Relaxed structures: R-3c Ga2O3(10-11) on R-3c TeO3(10-11)

2 cells of Ga2O3(10-11) on 2 of TeO3(10-11), with [1-210] along [1-210]; the film is strained by −2.1% and −2.8% in the plane and +2.0% along its normal. The learned potential PET-MAD placed the film on the substrate, for up to three pairs of terminations. DFT then relaxed up to 6 Å on each side of the interface, with the rest of the substrate held and the rest of the film rigid, and the same atoms of each slab alone.

The interface (36 Ga, 108 O and 18 Te atoms), relaxed in r2SCAN+rVV10:
162
Lattice="4.883 0 0 0 9.1396 0 0 0 51.2" pbc="T T F"
O 1.044 1.885 6.843
O 0.32 8.348 6.759
O 4.719 7.188 7.117
Te 0.057 0.927 8.01
Te 2.387 5.604 8.04
O 3.227 0.047 8.404
O 0.836 4.579 8.353
O 4.15 2.493 8.906
O 1.748 7.115 8.959
O 3.327 4.99 9.556
O 0.883 0.402 9.655
Te 0.006 3.897 10.018
Te 2.482 8.539 10.08
O 1.592 2.907 10.418
O 4.044 7.499 10.424
O 3.232 0.86 11.036
O 0.739 5.399 10.973
O 4.038 3.315 11.616
O 1.602 7.869 11.636
Te 2.45 2.299 12.069
Te 0.011 6.849 12.059
O 0.879 1.294 12.457
O 3.315 5.853 12.459
O 1.755 3.758 13.069
O 4.196 8.328 13.069
O 3.319 1.656 13.635
O 0.877 6.226 13.635
Te 0 0.656 14.075
Te 2.442 5.226 14.075
O 4.005 4.227 14.515
O 1.564 8.796 14.515
O 0.686 2.125 15.081
O 3.128 6.695 15.081
O 4.005 0.024 15.646
O 1.564 4.593 15.646
Te 0 3.594 16.086
Te 2.442 8.164 16.086
O 3.319 2.594 16.526
O 0.877 7.164 16.526
O 1.755 0.492 17.092
O 4.196 5.062 17.092
O 0.877 2.961 17.658
O 3.319 7.53 17.658
Te 2.442 1.961 18.098
Te 0 6.531 18.098
O 4.005 0.961 18.538
O 1.564 5.531 18.538
O 3.128 3.429 19.103
O 0.686 7.999 19.103
O 1.556 1.334 19.675
O 4.003 5.911 19.679
Te 4.878 0.318 20.11
Te 2.44 4.903 20.135
O 0.873 3.895 20.562
O 3.31 8.467 20.569
O 4.148 1.773 21.109
O 1.759 6.374 21.179
O 3.367 4.299 21.706
O 0.878 8.874 21.697
Te 4.879 3.19 22.128
Te 2.438 7.886 22.175
O 1.597 2.276 22.552
O 4.052 6.918 22.583
O 0.79 4.637 23.154
O 3.148 0.152 23.25
O 3.965 2.694 23.723
O 1.478 7.273 23.756
Te 0.041 6.056 24.058
Te 2.374 1.678 24.235
O 0.831 0.72 24.589
O 3.259 5.556 24.624
O 1.827 3.109 25.367
O 0.753 5.727 25.791
O 3.265 1.007 25.851
Ga 2.583 4.823 26.223
Ga 0.169 0.469 26.289
O 1.281 8.136 26.709
O 3.914 3.597 26.794
Ga 2.54 2.328 27.18
Ga 0.028 6.862 27.292
O 3.185 6.227 27.433
O 0.825 1.621 27.582
O 1.679 4.107 27.924
O 4.061 8.642 27.928
Ga 0.01 3.345 28.342
Ga 2.371 7.934 28.272
O 3.405 1.969 28.845
O 0.967 6.545 28.856
Ga 2.435 5.246 29.249
Ga 4.848 0.668 29.252
O 4.133 4.528 29.638
O 1.664 9.073 29.632
O 3.194 6.948 30.036
O 0.748 2.391 30.062
Ga 2.434 1.651 30.468
Ga 4.876 6.215 30.49
O 3.916 0.327 30.903
O 1.486 4.904 30.901
Ga 0.004 3.573 31.338
Ga 2.446 8.138 31.319
O 3.179 2.866 31.728
O 0.737 7.436 31.728
O 1.689 0.725 32.16
O 4.131 5.294 32.16
Ga 4.865 0.016 32.551
Ga 2.424 4.586 32.551
O 0.949 3.26 32.991
O 3.391 7.829 32.991
Ga 2.423 1.933 33.433
Ga 4.865 6.503 33.433
O 4.131 1.223 33.824
O 1.69 5.792 33.824
O 3.178 3.652 34.254
O 0.736 8.222 34.254
Ga 0.002 2.944 34.647
Ga 2.443 7.514 34.647
O 1.477 1.618 35.089
O 3.919 6.188 35.089
Ga 0.003 0.291 35.528
Ga 2.444 4.861 35.528
O 0.737 4.152 35.921
O 3.179 8.721 35.921
O 4.131 2.01 36.353
O 1.689 6.58 36.353
Ga 2.424 1.302 36.744
Ga 4.865 5.871 36.744
O 3.391 4.545 37.185
O 0.949 9.115 37.185
Ga 4.865 3.219 37.626
Ga 2.423 7.789 37.626
O 1.69 2.508 38.017
O 4.131 7.078 38.017
O 3.178 0.368 38.448
O 0.736 4.938 38.448
Ga 2.443 4.23 38.841
Ga 0.002 8.799 38.841
O 3.899 2.891 39.23
O 1.458 7.461 39.23
Ga 2.451 1.56 39.74
Ga 0.009 6.13 39.74
O 0.751 0.867 40.112
O 3.193 5.437 40.112
O 1.714 3.265 40.579
O 4.155 7.835 40.579
Ga 4.866 2.571 40.803
Ga 2.425 7.141 40.803
O 3.475 1.236 41.379
O 1.033 5.806 41.379
Ga 2.434 4.477 41.939
Ga 4.876 9.046 41.939
O 4.108 3.688 42.072
O 1.666 8.258 42.072
O 0.9 1.489 42.847
O 3.341 6.059 42.847
Ga 2.706 1.246 43.153
Ga 0.265 5.816 43.153
O 1.282 4.261 43.541
O 3.724 8.831 43.541
Ga 0.024 2.938 43.671
Ga 2.465 7.508 43.671
O 3.393 2.37 44.408
O 0.952 6.94 44.408

The strained slab of R-3c Ga2O3(10-11) alone (36 Ga and 54 O atoms), relaxed in r2SCAN+rVV10:
90
Lattice="4.883 0 0 0 9.1396 0 0 0 32" pbc="T T F"
O 3.382 0.842 6.685
O 0.94 5.412 6.685
Ga 0.012 0.282 7.426
Ga 2.454 4.851 7.426
O 3.709 3.523 7.549
O 1.268 8.093 7.549
Ga 2.694 1.964 7.934
Ga 0.252 6.534 7.935
O 0.887 1.728 8.254
O 3.329 6.297 8.254
O 1.649 4.11 9.016
O 4.09 8.68 9.016
Ga 4.86 3.319 9.154
Ga 2.418 7.889 9.154
O 3.456 1.988 9.713
O 1.014 6.558 9.713
Ga 4.85 0.655 10.288
Ga 2.408 5.225 10.288
O 4.136 4.527 10.512
O 1.695 9.097 10.512
O 0.736 2.36 10.976
O 3.177 6.93 10.977
Ga 2.435 1.665 11.347
Ga 4.877 6.235 11.347
O 3.886 0.332 11.861
O 1.444 4.901 11.861
Ga 4.868 3.569 12.245
Ga 2.427 8.139 12.245
O 3.163 2.851 12.642
O 0.721 7.42 12.642
O 1.673 0.709 13.074
O 4.115 5.279 13.074
Ga 4.85 0.001 13.466
Ga 2.408 4.57 13.466
O 0.933 3.244 13.906
O 3.375 7.814 13.906
Ga 2.408 1.918 14.348
Ga 4.849 6.488 14.348
O 4.116 1.207 14.739
O 1.674 5.777 14.739
O 3.162 3.637 15.169
O 0.72 8.207 15.169
Ga 4.869 2.929 15.562
Ga 2.428 7.498 15.562
O 1.461 1.602 16.003
O 3.903 6.172 16.003
Ga 4.87 0.276 16.443
Ga 2.428 4.846 16.443
O 0.721 4.136 16.835
O 3.163 8.706 16.835
O 4.115 1.995 17.268
O 1.673 6.565 17.268
Ga 2.408 1.286 17.659
Ga 4.85 5.856 17.659
O 3.375 4.53 18.099
O 0.933 9.1 18.099
Ga 4.849 3.204 18.541
Ga 2.408 7.773 18.541
O 1.674 2.493 18.932
O 4.116 7.063 18.932
O 3.162 0.353 19.362
O 0.72 4.923 19.362
Ga 2.428 4.214 19.755
Ga 4.869 8.784 19.755
O 3.883 2.876 20.145
O 1.442 7.446 20.145
Ga 2.435 1.545 20.654
Ga 4.877 6.114 20.654
O 0.736 0.852 21.026
O 3.177 5.421 21.026
O 1.698 3.25 21.494
O 4.139 7.82 21.494
Ga 4.85 2.556 21.718
Ga 2.409 7.125 21.718
O 3.459 1.22 22.293
O 1.017 5.79 22.293
Ga 2.418 4.461 22.853
Ga 4.86 9.031 22.853
O 4.092 3.673 22.987
O 1.651 8.242 22.987
O 0.884 1.474 23.762
O 3.326 6.043 23.762
Ga 2.69 1.231 24.067
Ga 0.249 5.801 24.067
O 1.266 4.246 24.455
O 3.708 8.816 24.455
Ga 0.008 2.923 24.585
Ga 2.45 7.492 24.585
O 3.378 2.355 25.323
O 0.936 6.925 25.323
